Relaxed structures from a DFT study of interstitial Si at the 30° Shockley partial in Si (Fd-3m)

They can include metastable forms and reference structures, such as a clean host or a free molecule. Learned potentials proposed many of the starting structures, and made any amorphous part.

The defect in the dipole's cell (Si577, charge -1, net moment 0.6 μB), relaxed in r2SCAN:
577
Lattice="20.5541 -18.8822 0.9265 19.5229 18.8822 -0.7957 0 0 15.3992" pbc="T T T"
Si 11.999 9.019 -0.304
Si 27.565 9.828 -0.273
Si 16.497 5.886 -0.151
Si 25.375 6.681 -0.195
Si 25.359 9.028 -0.193
Si 14.239 9.801 -0.185
Si 16.546 3.53 -0.092
Si 23.166 5.888 -0.141
Si 18.721 6.668 -0.129
Si 18.706 9.024 -0.133
Si 20.929 9.809 -0.135
Si 14.275 12.166 -0.149
Si 20.941 12.165 -0.097
Si 16.514 12.95 -0.093
Si 23.16 12.953 -0.13
Si 23.198 15.308 -0.057
Si 16.598 15.308 0.005
Si 18.828 16.107 0.007
Si 12.378 -0.412 0.14
Si 14.55 0.387 0.065
Si 25.723 -2.736 0.244
Si 12.424 -2.779 0.266
Si 28.094 -6.671 0.417
Si 10.289 -6.033 0.434
Si 10.285 -3.725 0.437
Si 8.049 -6.723 0.554
Si 30.379 -6.007 0.595
Si 5.88 -2.771 0.674
Si 30.657 -3.704 0.762
Si 5.953 -0.391 0.853
Si 3.789 0.411 0.947
Si 32.807 -2.797 1.053
Si 39.552 -0.405 1.078
Si 37.358 0.397 1.133
Si 4.064 2.765 1.167
Si 6.332 3.529 1.248
Si 32.847 -0.414 1.317
Si 6.377 5.892 1.323
Si 33.115 3.606 1.43
Si 33.132 5.945 1.473
Si 8.627 6.642 1.524
Si 30.91 2.857 1.619
Si 28.698 6.716 1.588
Si 28.687 9.055 1.621
Si 10.902 9.777 1.627
Si 9.185 -0.623 1.718
Si 10.948 2.693 1.68
Si 26.543 3.542 1.742
Si 13.136 5.874 1.686
Si 26.501 5.897 1.71
Si 24.249 9.806 1.742
Si 28.863 -0.405 1.837
Si 24.343 2.747 1.822
Si 13.172 3.513 1.76
Si 19.837 5.883 1.803
Si 15.366 6.663 1.762
Si 22.053 6.668 1.787
Si 15.361 9.023 1.753
Si 22.035 9.02 1.785
Si 17.592 9.807 1.792
Si 17.615 12.166 1.834
Si 24.253 12.154 1.777
Si 19.843 12.955 1.841
Si 24.469 0.393 1.901
Si 17.673 2.743 1.854
Si 19.889 3.528 1.851
Si 19.905 15.311 1.927
Si 22.124 16.111 1.895
Si 15.593 -0.402 2.037
Si 22.264 -0.399 1.953
Si 11.245 0.368 2.038
Si 17.797 0.391 1.993
Si 17.961 -16.115 2.098
Si 20.188 -15.319 2.082
Si 20.167 -3.537 2.106
Si 15.723 -2.755 2.125
Si 22.379 -2.751 2.107
Si 20.239 -12.962 2.152
Si 15.82 -12.159 2.203
Si 22.47 -12.178 2.17
Si 15.821 -9.81 2.228
Si 22.488 -9.819 2.197
Si 18.037 -9.028 2.193
Si 24.722 -9.04 2.245
Si 18.015 -6.675 2.178
Si 24.71 -6.678 2.218
Si 13.571 -5.907 2.242
Si 20.231 -5.891 2.167
Si 13.527 -3.554 2.192
Si 26.932 -3.533 2.176
Si 30.907 0.594 2.237
Si 11.386 -9.065 2.343
Si 26.944 -5.892 2.303
Si 9.17 -2.883 2.329
Si 29.175 -2.726 2.272
Si 29.207 -9.86 2.413
Si 11.375 -6.726 2.369
Si 31.5 -6.748 2.545
Si 6.942 -5.952 2.498
Si 6.962 -3.614 2.55
Si 33.741 -5.94 2.717
Si 7.256 0.365 2.702
Si 33.92 -3.588 2.914
Si 36.128 -2.779 2.905
Si 2.719 -0.403 2.866
Si 0.528 0.401 2.922
Si 36.307 -0.413 3.067
Si 34.14 0.387 3.147
Si 7.477 2.705 3.156
Si 34.204 2.767 3.308
Si 32.025 6.715 3.415
Si 9.748 3.43 3.539
Si 29.791 3.707 3.506
Si 9.753 5.819 3.484
Si 29.786 6.018 3.521
Si 11.995 6.622 3.599
Si 25.387 6.678 3.643
Si 12.01 8.991 3.574
Si 27.58 9.814 3.572
Si 27.707 0.378 3.744
Si 14.312 2.733 3.726
Si 27.653 2.754 3.659
Si 23.227 3.531 3.746
Si 16.491 5.881 3.701
Si 23.177 5.885 3.704
Si 18.715 6.667 3.722
Si 18.705 9.023 3.718
Si 25.366 9.029 3.651
Si 14.244 9.791 3.68
Si 20.928 9.811 3.715
Si 14.276 12.156 3.725
Si 23.167 12.959 3.718
Si 21.019 2.744 3.781
Si 16.537 3.524 3.759
Si 20.946 12.168 3.754
Si 16.514 12.945 3.773
Si 23.22 15.315 3.793
Si 18.949 -0.396 3.906
Si 25.527 -0.401 3.865
Si 14.435 0.385 3.945
Si 21.152 0.391 3.875
Si 16.617 15.302 3.896
Si 18.835 16.106 3.885
Si 21.275 -16.113 4.001
Si 16.886 -15.312 4.048
Si 23.518 -15.32 4.026
Si 16.843 -3.541 4.049
Si 23.533 -3.54 4.04
Si 19.048 -2.75 4.019
Si 12.224 -0.43 4.046
Si 16.919 -12.956 4.111
Si 23.577 -12.961 4.098
Si 19.138 -12.171 4.086
Si 19.147 -9.815 4.114
Si 21.371 -9.032 4.119
Si 21.352 -6.676 4.1
Si 16.902 -5.893 4.104
Si 23.578 -5.896 4.126
Si 12.414 -2.775 4.121
Si 25.761 -2.747 4.064
Si 25.82 -12.186 4.165
Si 12.507 -9.835 4.239
Si 25.847 -9.819 4.185
Si 14.713 -9.03 4.162
Si 14.693 -6.682 4.155
Si 28.088 -9.04 4.304
Si 28.101 -6.66 4.254
Si 10.245 -5.913 4.29
Si 10.225 -3.552 4.3
Si 30.368 -3.454 4.283
Si 8.046 -6.723 4.403
Si 30.343 -5.847 4.37
Si 5.922 -2.789 4.52
Si 6.132 -0.428 4.642
Si 32.659 -2.742 4.72
Si 30.937 0.605 4.691
Si 3.925 0.394 4.753
Si 32.992 -0.402 5.036
Si 39.505 -0.405 4.975
Si 37.314 0.401 5.043
Si 4.083 2.758 5.008
Si 6.347 3.521 5.081
Si 33.131 3.614 5.248
Si 6.386 5.89 5.164
Si 30.93 2.861 5.342
Si 33.138 5.951 5.317
Si 8.632 6.647 5.368
Si 10.878 9.84 5.448
Si 10.92 2.677 5.547
Si 28.692 6.726 5.48
Si 28.686 9.062 5.491
Si 28.973 -0.361 5.625
Si 13.158 3.491 5.622
Si 26.536 3.547 5.581
Si 13.13 5.855 5.551
Si 19.838 5.884 5.648
Si 26.495 5.902 5.56
Si 15.362 6.651 5.618
Si 22.054 6.668 5.628
Si 15.362 9.012 5.611
Si 22.035 9.02 5.631
Si 17.593 9.801 5.648
Si 24.247 9.81 5.583
Si 24.249 12.155 5.627
Si 17.675 2.744 5.697
Si 24.338 2.747 5.675
Si 19.889 3.531 5.694
Si 17.618 12.16 5.691
Si 19.847 12.952 5.693
Si 22.139 16.11 5.747
Si 15.624 -0.403 5.839
Si 22.243 -0.399 5.825
Si 17.817 0.393 5.809
Si 24.441 0.393 5.787
Si 19.918 15.308 5.786
Si 20.185 -15.315 5.942
Si 22.39 -2.751 5.944
Si 17.958 -16.112 5.962
Si 20.238 -12.958 6.006
Si 15.825 -12.155 6.048
Si 22.467 -12.171 6.023
Si 22.489 -9.812 6.048
Si 18.039 -9.025 6.043
Si 18.014 -6.673 6.031
Si 20.231 -5.89 6.017
Si 13.529 -3.557 6.038
Si 20.174 -3.536 5.95
Si 26.921 -3.507 6.035
Si 15.723 -2.756 5.963
Si 11.09 0.347 5.989
Si 15.823 -9.806 6.078
Si 24.723 -9.031 6.096
Si 24.717 -6.667 6.067
Si 13.576 -5.909 6.083
Si 26.952 -5.874 6.143
Si 29.16 -2.686 6.108
Si 11.386 -9.066 6.166
Si 11.379 -6.73 6.169
Si 29.203 -9.852 6.258
Si 31.449 -6.656 6.345
Si 9.146 -2.871 6.307
Si 6.937 -5.956 6.352
Si 6.948 -3.619 6.429
Si 33.696 -5.901 6.553
Si 33.736 -3.532 6.677
Si 36.002 -2.766 6.718
Si 2.783 -0.402 6.669
Si 0.59 0.401 6.739
Si 7.092 0.396 6.656
Si 36.157 -0.399 6.948
Si 9.142 -0.62 6.964
Si 33.949 0.421 7.046
Si 7.449 2.726 7.026
Si 34.156 2.785 7.162
Si 29.841 3.561 7.336
Si 9.745 5.831 7.335
Si 32.027 6.722 7.261
Si 9.733 3.443 7.395
Si 29.825 5.918 7.36
Si 11.983 6.651 7.439
Si 11.989 9.033 7.402
Si 27.565 9.831 7.421
Si 27.647 2.786 7.502
Si 25.367 6.697 7.477
Si 25.355 9.039 7.493
Si 14.231 9.81 7.517
Si 27.83 0.439 7.553
Si 14.33 2.728 7.574
Si 21.004 2.745 7.627
Si 16.548 3.527 7.609
Si 23.21 3.537 7.589
Si 16.5 5.882 7.553
Si 23.164 5.89 7.551
Si 18.724 6.665 7.573
Si 18.71 9.021 7.571
Si 20.932 9.807 7.566
Si 14.252 12.179 7.555
Si 20.945 12.162 7.606
Si 16.495 12.956 7.61
Si 23.163 12.952 7.572
Si 25.622 -0.387 7.69
Si 21.1 0.392 7.724
Si 16.542 15.315 7.711
Si 23.209 15.307 7.65
Si 18.794 16.107 7.713
Si 21.291 -16.113 7.847
Si 12.379 -0.413 7.84
Si 18.901 -0.398 7.761
Si 14.551 0.384 7.765
Si 16.86 -15.317 7.902
Si 23.531 -15.321 7.868
Si 23.583 -12.961 7.943
Si 19.131 -12.173 7.938
Si 21.355 -6.673 7.949
Si 16.831 -3.539 7.894
Si 23.522 -3.531 7.887
Si 19.034 -2.75 7.857
Si 25.747 -2.737 7.915
Si 16.908 -12.959 7.963
Si 25.825 -12.19 8.009
Si 19.146 -9.816 7.964
Si 25.847 -9.82 8.033
Si 14.707 -9.031 8.012
Si 21.371 -9.031 7.969
Si 14.683 -6.683 8.006
Si 16.893 -5.892 7.954
Si 23.58 -5.889 7.974
Si 12.424 -2.779 7.966
Si 12.493 -9.815 8.088
Si 28.087 -6.652 8.103
Si 10.29 -6.033 8.133
Si 10.287 -3.725 8.137
Si 30.325 -3.426 8.115
Si 28.085 -9.034 8.153
Si 30.32 -5.821 8.224
Si 8.05 -6.722 8.251
Si 5.888 -2.771 8.379
Si 32.589 -2.716 8.6
Si 5.956 -0.39 8.555
Si 3.792 0.412 8.65
Si 39.548 -0.407 8.781
Si 37.355 0.394 8.839
Si 4.066 2.767 8.868
Si 6.334 3.532 8.948
Si 32.826 -0.367 8.983
Si 6.377 5.897 9.023
Si 33.113 3.62 9.122
Si 33.132 5.956 9.17
Si 8.626 6.65 9.222
Si 30.897 2.905 9.307
Si 28.694 6.731 9.282
Si 28.687 9.066 9.318
Si 10.869 9.851 9.299
Si 9.188 -0.624 9.42
Si 10.949 2.693 9.38
Si 26.504 3.614 9.397
Si 13.136 5.875 9.383
Si 26.482 5.948 9.387
Si 15.358 9.028 9.449
Si 24.253 9.804 9.439
Si 24.328 2.76 9.511
Si 13.173 3.513 9.46
Si 19.89 3.527 9.55
Si 19.84 5.88 9.503
Si 15.366 6.666 9.461
Si 22.056 6.666 9.484
Si 22.038 9.018 9.484
Si 17.59 9.809 9.491
Si 17.608 12.169 9.53
Si 24.257 12.151 9.476
Si 19.838 12.955 9.539
Si 22.24 -0.393 9.638
Si 28.809 -0.315 9.564
Si 24.437 0.403 9.583
Si 17.675 2.741 9.553
Si 19.893 15.312 9.619
Si 22.118 16.109 9.593
Si 15.595 -0.403 9.737
Si 11.248 0.368 9.738
Si 17.798 0.39 9.691
Si 17.96 -16.117 9.801
Si 20.187 -15.319 9.784
Si 20.15 -3.536 9.789
Si 15.726 -2.756 9.824
Si 22.353 -2.746 9.772
Si 20.239 -12.962 9.853
Si 15.822 -12.153 9.902
Si 22.469 -12.177 9.87
Si 15.822 -9.805 9.927
Si 22.486 -9.817 9.897
Si 18.038 -9.025 9.891
Si 24.719 -9.036 9.945
Si 18.014 -6.674 9.877
Si 24.706 -6.673 9.918
Si 13.573 -5.904 9.941
Si 20.23 -5.89 9.864
Si 13.529 -3.552 9.891
Si 26.874 -3.512 9.889
Si 29.088 -2.648 9.919
Si 30.886 0.65 9.9
Si 11.388 -9.06 10.042
Si 26.935 -5.877 9.995
Si 9.176 -2.883 10.031
Si 29.198 -9.849 10.107
Si 11.377 -6.723 10.069
Si 31.435 -6.643 10.198
Si 6.946 -5.955 10.198
Si 6.969 -3.616 10.252
Si 33.686 -5.901 10.4
Si 7.26 0.366 10.403
Si 33.681 -3.541 10.554
Si 35.974 -2.775 10.573
Si 2.717 -0.404 10.566
Si 0.526 0.4 10.622
Si 36.275 -0.42 10.758
Si 34.113 0.392 10.841
Si 7.479 2.707 10.855
Si 34.19 2.771 11
Si 32.027 6.724 11.115
Si 9.749 3.434 11.238
Si 29.779 3.742 11.198
Si 9.754 5.825 11.179
Si 29.783 6.046 11.22
Si 11.996 9.022 11.24
Si 27.597 2.893 11.314
Si 11.99 6.644 11.281
Si 25.384 6.686 11.346
Si 27.582 9.813 11.276
Si 27.581 0.571 11.354
Si 14.315 2.733 11.425
Si 23.223 3.536 11.446
Si 16.492 5.881 11.399
Si 23.176 5.889 11.405
Si 18.718 6.665 11.421
Si 18.706 9.023 11.415
Si 25.365 9.033 11.354
Si 14.233 9.811 11.364
Si 20.93 9.809 11.413
Si 14.256 12.18 11.399
Si 20.947 12.166 11.449
Si 23.169 12.954 11.417
Si 25.476 -0.373 11.549
Si 21.017 2.745 11.481
Si 16.54 3.524 11.459
Si 16.498 12.955 11.459
Si 16.556 15.314 11.547
Si 23.22 15.311 11.486
Si 18.947 -0.396 11.606
Si 14.44 0.384 11.645
Si 21.148 0.393 11.574
Si 18.794 16.108 11.556
Si 21.274 -16.114 11.702
Si 16.876 -15.312 11.745
Si 23.516 -15.321 11.726
Si 16.846 -3.54 11.748
Si 23.454 -3.537 11.714
Si 19.051 -2.749 11.716
Si 25.648 -2.733 11.734
Si 12.227 -0.429 11.747
Si 16.915 -12.957 11.81
Si 23.575 -12.962 11.798
Si 19.135 -12.172 11.786
Si 19.144 -9.816 11.814
Si 21.367 -9.034 11.818
Si 21.346 -6.678 11.8
Si 16.904 -5.892 11.804
Si 23.569 -5.893 11.824
Si 12.419 -2.774 11.823
Si 25.817 -12.188 11.865
Si 12.51 -9.828 11.939
Si 25.84 -9.82 11.885
Si 14.715 -9.026 11.862
Si 14.695 -6.678 11.855
Si 28.078 -6.663 11.949
Si 30.259 -3.443 11.89
Si 28.08 -9.041 12.003
Si 10.247 -5.913 11.992
Si 10.229 -3.552 12.003
Si 8.048 -6.723 12.106
Si 30.303 -5.83 12.092
Si 5.922 -2.79 12.217
Si 6.133 -0.428 12.34
Si 30.905 0.628 12.329
Si 3.925 0.393 12.451
Si 32.561 -2.686 12.556
Si 32.947 -0.37 12.742
Si 39.491 -0.405 12.667
Si 37.296 0.396 12.733
Si 4.084 2.757 12.706
Si 6.347 3.521 12.78
Si 33.119 3.606 12.947
Si 6.387 5.889 12.863
Si 30.909 2.868 13.028
Si 33.134 5.946 13.018
Si 28.824 -0.185 13.147
Si 8.633 6.647 13.066
Si 10.885 9.833 13.136
Si 10.921 2.679 13.245
Si 13.127 5.864 13.235
Si 28.694 6.726 13.189
Si 28.687 9.062 13.197
Si 28.714 -2.47 13.349
Si 13.158 3.498 13.314
Si 26.525 3.57 13.298
Si 19.84 5.883 13.35
Si 26.49 5.918 13.272
Si 15.36 6.657 13.31
Si 22.056 6.667 13.332
Si 15.357 9.02 13.296
Si 22.035 9.019 13.332
Si 17.59 9.804 13.339
Si 24.25 9.803 13.292
Si 24.25 12.15 13.33
Si 17.678 2.744 13.399
Si 24.332 2.757 13.38
Si 19.893 3.529 13.398
Si 17.615 12.164 13.375
Si 19.845 12.953 13.384
Si 22.129 16.11 13.431
Si 15.628 -0.403 13.542
Si 22.234 -0.397 13.53
Si 17.822 0.392 13.514
Si 24.427 0.404 13.493
Si 19.904 15.311 13.458
Si 20.177 -15.319 13.639
Si 17.947 -16.116 13.657
Si 20.232 -12.962 13.705
Si 15.822 -12.157 13.748
Si 22.463 -12.176 13.723
Si 22.482 -9.818 13.748
Si 18.037 -9.027 13.744
Si 18.013 -6.674 13.732
Si 20.229 -5.891 13.719
Si 13.535 -3.556 13.741
Si 26.716 -3.552 13.7
Si 20.165 -3.536 13.656
Si 15.731 -2.755 13.667
Si 22.376 -2.749 13.652
Si 11.091 0.348 13.687
Si 15.822 -9.808 13.778
Si 24.715 -9.039 13.798
Si 24.704 -6.677 13.77
Si 13.578 -5.908 13.784
Si 26.944 -5.901 13.848
Si 11.388 -9.065 13.869
Si 11.38 -6.729 13.871
Si 29.206 -9.852 13.953
Si 31.463 -6.67 14.038
Si 9.145 -2.871 14.007
Si 6.937 -5.957 14.053
Si 6.946 -3.62 14.128
Si 33.711 -5.903 14.254
Si 33.795 -3.542 14.416
Si 36.039 -2.767 14.423
Si 30.738 -2.296 14.354
Si 2.778 -0.403 14.362
Si 0.585 0.399 14.43
Si 7.091 0.395 14.354
Si 36.148 -0.398 14.645
Si 9.142 -0.619 14.662
Si 7.449 2.725 14.725
Si 33.928 0.405 14.761
Si 34.146 2.771 14.865
Si 29.846 3.536 15.048
Si 9.747 5.829 15.033
Si 32.027 6.715 14.964
Si 9.733 3.442 15.093
Si 29.828 5.9 15.067
Si 11.987 6.643 15.133
Si 27.838 0.414 15.237
Si 27.651 2.764 15.206
Si 14.327 2.733 15.27
Si 21.01 2.743 15.335
Si 23.217 3.535 15.302
Si 25.622 -0.387 15.387
Si 21.11 0.389 15.439
Si 21.287 -16.115 15.543
Si 18.907 -0.398 15.469
Si 16.851 -15.323 15.6
Si 23.528 -15.324 15.565
Si 23.581 -12.965 15.641
Si 19.127 -12.177 15.638
Si 16.837 -3.539 15.601
Si 23.505 -3.533 15.603
Si 19.042 -2.751 15.571
Si 16.904 -12.964 15.662
Si 25.824 -12.197 15.709
Si 19.144 -9.819 15.665
Si 25.846 -9.828 15.732
Si 14.707 -9.034 15.713
Si 21.368 -9.034 15.67
Si 14.683 -6.685 15.707
Si 21.352 -6.677 15.65
Si 16.893 -5.893 15.656
Si 23.577 -5.892 15.679
Si 12.493 -9.821 15.789
Si 28.087 -9.049 15.853
